Relaxed structures: Ba3Al2In4

Hydrostatic pressure was applied to Ba3Al2In4. The atoms and the lattice relaxed at each pressure.

Ba3Al2In4 (C2/m), relaxed in r2SCAN:
{"group": "C2/m", "cell": {"a": 12.381, "b": 5.023, "c": 9.737, "beta": 105.02}, "sites": [["Al", "4i", 0.1728, 0.5, 0.3295], ["Ba", "2a", 0, 0, 0], ["Ba", "4i", 0.1293, 0.5, 0.6825], ["In", "4i", 0.1076, 0, 0.4282], ["In", "4i", 0.2214, 0.5, 0.0634]]}

Ba3Al2In4 (C2/m), relaxed in HISS:
{"group": "C2/m", "cell": {"a": 12.302, "b": 5.02, "c": 9.703, "beta": 104.81}, "sites": [["Al", "4i", 0.1724, 0.5, 0.3306], ["Ba", "2a", 0, 0, 0], ["Ba", "4i", 0.1316, 0.5, 0.6805], ["In", "4i", 0.1056, 0, 0.4286], ["In", "4i", 0.2223, 0.5, 0.0634]]}

Ba3Al2In4 (C2/m), at 1.5 GPa, relaxed in r2SCAN:
{"group": "C2/m", "cell": {"a": 12.191, "b": 4.976, "c": 9.599, "beta": 105.26}, "sites": [["Al", "4i", 0.1721, 0.5, 0.3296], ["Ba", "2a", 0, 0, 0], ["Ba", "4i", 0.1293, 0.5, 0.6825], ["In", "4i", 0.1058, 0, 0.4269], ["In", "4i", 0.2212, 0.5, 0.0636]]}

Ba3Al2In4 (C2/m), at 1.5 GPa, relaxed in PBEsol:
{"group": "C2/m", "cell": {"a": 11.925, "b": 4.95, "c": 9.448, "beta": 105.94}, "sites": [["Al", "4i", 0.1711, 0.5, 0.3318], ["Ba", "2a", 0, 0, 0], ["Ba", "4i", 0.1317, 0.5, 0.6814], ["In", "4i", 0.1013, 0, 0.4242], ["In", "4i", 0.2217, 0.5, 0.0649]]}

Ba3Al2In4 (C2/m), at 1.5 GPa, relaxed in HSE06:
{"group": "C2/m", "cell": {"a": 12.137, "b": 4.991, "c": 9.588, "beta": 105.5}, "sites": [["Al", "4i", 0.1712, 0.5, 0.3302], ["Ba", "2a", 0, 0, 0], ["Ba", "4i", 0.1319, 0.5, 0.6804], ["In", "4i", 0.1038, 0, 0.4266], ["In", "4i", 0.2222, 0.5, 0.0639]]}

Ba3Al2In4 (C2/m), at 1.5 GPa, relaxed in HISS:
{"group": "C2/m", "cell": {"a": 12.13, "b": 4.974, "c": 9.573, "beta": 105.31}, "sites": [["Al", "4i", 0.1713, 0.5, 0.3301], ["Ba", "2a", 0, 0, 0], ["Ba", "4i", 0.132, 0.5, 0.6802], ["In", "4i", 0.1039, 0, 0.4271], ["In", "4i", 0.2225, 0.5, 0.0637]]}

Ba3Al2In4 (C2/m), at 3 GPa, relaxed in r2SCAN:
{"group": "C2/m", "cell": {"a": 12.033, "b": 4.938, "c": 9.484, "beta": 105.55}, "sites": [["Al", "4i", 0.1715, 0.5, 0.3296], ["Ba", "2a", 0, 0, 0], ["Ba", "4i", 0.1295, 0.5, 0.6823], ["In", "4i", 0.1043, 0, 0.4257], ["In", "4i", 0.2212, 0.5, 0.0638]]}

Ba3Al2In4 (C2/m), at 3 GPa, relaxed in PBEsol:
{"group": "C2/m", "cell": {"a": 11.784, "b": 4.914, "c": 9.344, "beta": 106.57}, "sites": [["Al", "4i", 0.1699, 0.5, 0.3307], ["Ba", "2a", 0, 0, 0], ["Ba", "4i", 0.1323, 0.5, 0.6805], ["In", "4i", 0.0999, 0, 0.4224], ["In", "4i", 0.2219, 0.5, 0.0649]]}

Ba3Al2In4 (C2/m), at 3 GPa, relaxed in HSE06:
{"group": "C2/m", "cell": {"a": 11.982, "b": 4.952, "c": 9.475, "beta": 105.98}, "sites": [["Al", "4i", 0.1701, 0.5, 0.3294], ["Ba", "2a", 0, 0, 0], ["Ba", "4i", 0.1324, 0.5, 0.6799], ["In", "4i", 0.1024, 0, 0.4251], ["In", "4i", 0.2222, 0.5, 0.064]]}

Ba3Al2In4 (C2/m), at 3 GPa, relaxed in HISS:
{"group": "C2/m", "cell": {"a": 11.983, "b": 4.938, "c": 9.463, "beta": 105.77}, "sites": [["Al", "4i", 0.1703, 0.5, 0.3294], ["Ba", "2a", 0, 0, 0], ["Ba", "4i", 0.1324, 0.5, 0.6797], ["In", "4i", 0.1025, 0, 0.4256], ["In", "4i", 0.2225, 0.5, 0.0638]]}

Ba3Al2In4 (C2/m), at 6 GPa, relaxed in r2SCAN:
{"group": "C2/m", "cell": {"a": 11.781, "b": 4.875, "c": 9.302, "beta": 106.32}, "sites": [["Al", "4i", 0.1701, 0.5, 0.329], ["Ba", "2a", 0, 0, 0], ["Ba", "4i", 0.1301, 0.5, 0.6813], ["In", "4i", 0.1021, 0, 0.4232], ["In", "4i", 0.2213, 0.5, 0.0641]]}

Ba3Al2In4 (C2/m), at 6 GPa, relaxed in PBEsol:
{"group": "C2/m", "cell": {"a": 11.557, "b": 4.86, "c": 9.18, "beta": 108.27}, "sites": [["Al", "4i", 0.1663, 0.5, 0.3269], ["Ba", "2a", 0, 0, 0], ["Ba", "4i", 0.1339, 0.5, 0.677], ["In", "4i", 0.0973, 0, 0.4185], ["In", "4i", 0.2226, 0.5, 0.0647]]}

Ba3Al2In4 (C2/m), at 6 GPa, relaxed in HSE06:
{"group": "C2/m", "cell": {"a": 11.73, "b": 4.891, "c": 9.296, "beta": 107.07}, "sites": [["Al", "4i", 0.1678, 0.5, 0.3276], ["Ba", "2a", 0, 0, 0], ["Ba", "4i", 0.1335, 0.5, 0.6781], ["In", "4i", 0.0998, 0, 0.4221], ["In", "4i", 0.2225, 0.5, 0.0641]]}

Ba3Al2In4 (C2/m), at 6 GPa, relaxed in HISS:
{"group": "C2/m", "cell": {"a": 11.736, "b": 4.878, "c": 9.289, "beta": 106.72}, "sites": [["Al", "4i", 0.1684, 0.5, 0.3279], ["Ba", "2a", 0, 0, 0], ["Ba", "4i", 0.1333, 0.5, 0.6783], ["In", "4i", 0.1003, 0, 0.4229], ["In", "4i", 0.2226, 0.5, 0.0639]]}
